Relaxed structures: Fm-3m Al(100) on Pnma InSbS3(001)

14 cells of Al(100) on 3 of InSbS3(001), with [015] along [1-10]; the film is strained by +0.8% and −4.2% in the plane and +2.1% along its normal. The learned potential PET-MAD placed the film on the substrate, for up to three pairs of terminations. DFT then relaxed up to 6 Å on each side of the interface, with the rest of the substrate held and the rest of the film rigid, and the same atoms of each slab alone.

The interface (Al84In18S54Sb18), relaxed in r2SCAN+rVV10:
174
Lattice="3.827 9.3148 0 -11.4809 0 0 0 0 44.8" pbc="T T F"
S -4.783 7.647 6.733
S -0.956 7.647 6.733
S 2.871 7.647 6.733
Sb -6.692 9.114 7.663
Sb -2.865 9.114 7.663
Sb 0.962 9.114 7.663
S -6.695 4.524 7.858
S -2.868 4.524 7.858
S 0.959 4.524 7.858
In -8.607 5.961 8.745
In -4.78 5.961 8.745
In -0.953 5.961 8.745
S -8.612 1.451 9.3
S -4.785 1.451 9.3
S -0.958 1.451 9.3
S -6.693 7.773 9.722
S -2.866 7.773 9.722
S 0.961 7.773 9.722
In -6.692 3.293 10.08
In -2.865 3.293 10.08
In 0.962 3.293 10.08
S -8.605 4.712 11.018
S -4.778 4.712 11.018
S -0.951 4.712 11.018
Sb -8.61 0.223 11.485
Sb -4.783 0.223 11.485
Sb -0.956 0.223 11.485
S -10.524 1.771 12.224
S -6.697 1.771 12.224
S -2.87 1.771 12.224
S -6.697 6.428 13.382
S -2.87 6.428 13.382
S 0.957 6.428 13.382
Sb -8.611 4.899 14.164
Sb -4.784 4.899 14.164
Sb -0.957 4.899 14.164
S -8.611 0.031 14.578
S -4.784 0.031 14.578
S -0.957 0.031 14.578
In -6.697 7.915 15.534
In -2.87 7.915 15.534
In 0.957 7.915 15.534
S -6.697 3.176 15.912
S -2.87 3.176 15.912
S 0.957 3.176 15.912
S -8.611 6.138 16.359
S -4.784 6.138 16.359
S -0.957 6.138 16.359
In -8.611 1.4 16.737
In -4.784 1.4 16.737
In -0.957 1.4 16.737
S -6.697 9.284 17.693
S -2.87 9.284 17.693
S 0.957 9.284 17.693
Sb -6.697 4.416 18.108
Sb -2.87 4.416 18.108
Sb 0.957 4.416 18.108
S -8.611 2.887 18.89
S -4.784 2.887 18.89
S -0.957 2.887 18.89
S -4.784 7.544 20.048
S -0.957 7.544 20.048
S 2.87 7.544 20.048
Sb -6.668 9.045 20.918
Sb -2.877 9.013 20.889
Sb 0.983 9.003 20.902
S -6.685 4.509 21.281
S -2.826 4.594 21.319
S 0.974 4.617 21.278
In -8.567 6.046 22.175
In -4.806 6.003 22.181
In -0.92 6.095 22.24
S -4.795 1.34 22.715
S -8.683 1.328 22.762
S -0.965 1.345 22.924
S -6.69 7.671 22.997
S -2.873 7.721 23.062
S 0.968 7.731 23.07
In 0.935 2.941 23.153
In -6.789 2.924 23.299
In -2.806 2.968 23.252
S -4.725 4.408 24.302
S -8.561 4.558 24.358
S -0.823 4.617 24.402
Sb -4.983 0.031 25.028
S -6.794 1.59 25.756
Sb -5.057 7.814 25.793
S -3.039 1.466 25.958
Sb 3.035 7.968 25.984
Al -7.782 5.12 26.407
Al -0.368 5.513 26.439
S -10.553 2.139 26.488
Al -4.96 5.154 26.461
Al -6.331 2.995 27.51
Al -1.21 7.823 27.725
Al -3.501 2.811 27.78
Al -2.631 5.377 27.759
Al 1.235 9.211 27.772
Al -11.19 0.461 27.949
Al -0.64 3.263 27.901
Al -9.244 3.544 27.903
Al 1.674 6.384 27.892
Al -6.697 7.099 27.996
Al -3.954 7.828 28.124
Al -4.209 0.807 29.798
Al -1.507 1.457 29.774
Al -6.847 0.177 29.922
Al -7.567 2.768 29.91
Al -4.879 3.444 29.939
Al 0.669 4.744 29.915
Al -7.989 5.433 29.859
Al -5.153 6.075 29.937
Al 2.918 8.088 29.906
Al -5.77 8.821 29.949
Al -10.26 2.106 30.004
Al -2.119 4.107 30.05
Al -2.423 6.781 30.035
Al 0.242 7.425 29.971
Al 0.154 0.442 31.967
Al -8.548 1.117 31.987
Al -5.831 1.802 31.967
Al -3.107 2.43 31.952
Al -0.369 3.106 31.991
Al -9.122 3.792 31.991
Al -6.41 4.455 31.988
Al -3.658 5.105 32.045
Al -0.881 5.774 32.021
Al 1.861 6.431 31.98
Al -6.898 7.106 31.955
Al -4.164 7.782 31.987
Al -1.435 8.463 31.993
Al 1.268 9.101 31.951
Al -6.919 0.123 33.974
Al -4.185 0.788 33.974
Al -1.452 1.453 33.974
Al -10.199 2.119 33.974
Al -7.466 2.784 33.974
Al -4.732 3.449 33.974
Al -1.999 4.115 33.974
Al 0.735 4.78 33.974
Al -8.012 5.445 33.974
Al -5.279 6.111 33.974
Al -2.545 6.776 33.974
Al 0.188 7.441 33.974
Al 2.922 8.107 33.974
Al -5.826 8.772 33.974
Al 0.187 0.453 36.019
Al -8.56 1.118 36.019
Al -5.827 1.784 36.019
Al -3.093 2.449 36.019
Al -0.359 3.115 36.019
Al -9.107 3.78 36.019
Al -6.373 4.445 36.019
Al -3.64 5.11 36.019
Al -0.906 5.776 36.019
Al 1.827 6.441 36.019
Al -6.92 7.107 36.019
Al -4.186 7.772 36.019
Al -1.453 8.437 36.019
Al 1.281 9.103 36.019
Al -6.919 0.122 38.077
Al -4.185 0.787 38.077
Al -1.452 1.452 38.077
Al -10.199 2.118 38.077
Al -7.466 2.783 38.077
Al -4.732 3.449 38.077
Al -1.999 4.114 38.077
Al 0.735 4.779 38.077
Al -8.012 5.444 38.077
Al -5.279 6.11 38.077
Al -2.545 6.775 38.077
Al 0.188 7.441 38.077
Al 2.922 8.106 38.077
Al -5.826 8.771 38.077

The strained slab of Fm-3m Al(100) alone (Al84), relaxed in r2SCAN+rVV10:
84
Lattice="3.827 9.3148 0 -11.4809 0 0 0 0 24" pbc="T T F"
Al -11.288 0.409 6.938
Al -8.555 1.074 6.938
Al -5.821 1.74 6.938
Al -3.087 2.405 6.938
Al -0.354 3.07 6.938
Al -9.101 3.736 6.938
Al -6.368 4.401 6.938
Al -3.634 5.066 6.938
Al -0.9 5.732 6.938
Al 1.833 6.397 6.938
Al -6.914 7.062 6.938
Al -4.181 7.728 6.938
Al -1.447 8.393 6.938
Al 1.286 9.058 6.938
Al -6.914 0.076 8.995
Al -4.181 0.741 8.995
Al -1.447 1.407 8.995
Al -10.195 2.072 8.995
Al -7.461 2.737 8.995
Al -4.728 3.403 8.995
Al -1.994 4.068 8.995
Al 0.74 4.734 8.995
Al -8.008 5.399 8.995
Al -5.274 6.064 8.995
Al -2.541 6.729 8.995
Al 0.193 7.395 8.995
Al 2.926 8.06 8.995
Al -5.821 8.726 8.995
Al -11.288 0.409 11.045
Al -8.554 1.074 11.045
Al -5.821 1.74 11.045
Al -3.087 2.405 11.045
Al -0.354 3.07 11.045
Al -9.101 3.736 11.045
Al -6.367 4.401 11.045
Al -3.634 5.066 11.045
Al -0.9 5.732 11.045
Al 1.833 6.397 11.045
Al -6.914 7.062 11.045
Al -4.181 7.728 11.045
Al -1.447 8.393 11.045
Al 1.286 9.059 11.045
Al -6.914 0.077 13.02
Al -4.181 0.742 13.02
Al -1.447 1.407 13.02
Al -10.194 2.073 13.02
Al -7.461 2.738 13.02
Al -4.727 3.403 13.02
Al -1.994 4.069 13.02
Al 0.74 4.734 13.02
Al -8.008 5.399 13.02
Al -5.274 6.065 13.02
Al -2.541 6.73 13.02
Al 0.193 7.395 13.02
Al 2.927 8.061 13.02
Al -5.821 8.726 13.02
Al -11.289 0.407 15.065
Al -8.555 1.072 15.065
Al -5.822 1.738 15.065
Al -3.088 2.403 15.065
Al -0.355 3.068 15.065
Al -9.102 3.734 15.065
Al -6.368 4.399 15.065
Al -3.635 5.064 15.065
Al -0.901 5.73 15.065
Al 1.832 6.395 15.065
Al -6.915 7.06 15.065
Al -4.182 7.726 15.065
Al -1.448 8.391 15.065
Al 1.285 9.056 15.065
Al -6.914 0.076 17.123
Al -4.181 0.741 17.123
Al -1.447 1.406 17.123
Al -10.194 2.072 17.123
Al -7.461 2.737 17.123
Al -4.727 3.402 17.123
Al -1.994 4.068 17.123
Al 0.74 4.733 17.123
Al -8.008 5.398 17.123
Al -5.274 6.064 17.123
Al -2.54 6.729 17.123
Al 0.193 7.394 17.123
Al 2.927 8.06 17.123
Al -5.821 8.725 17.123
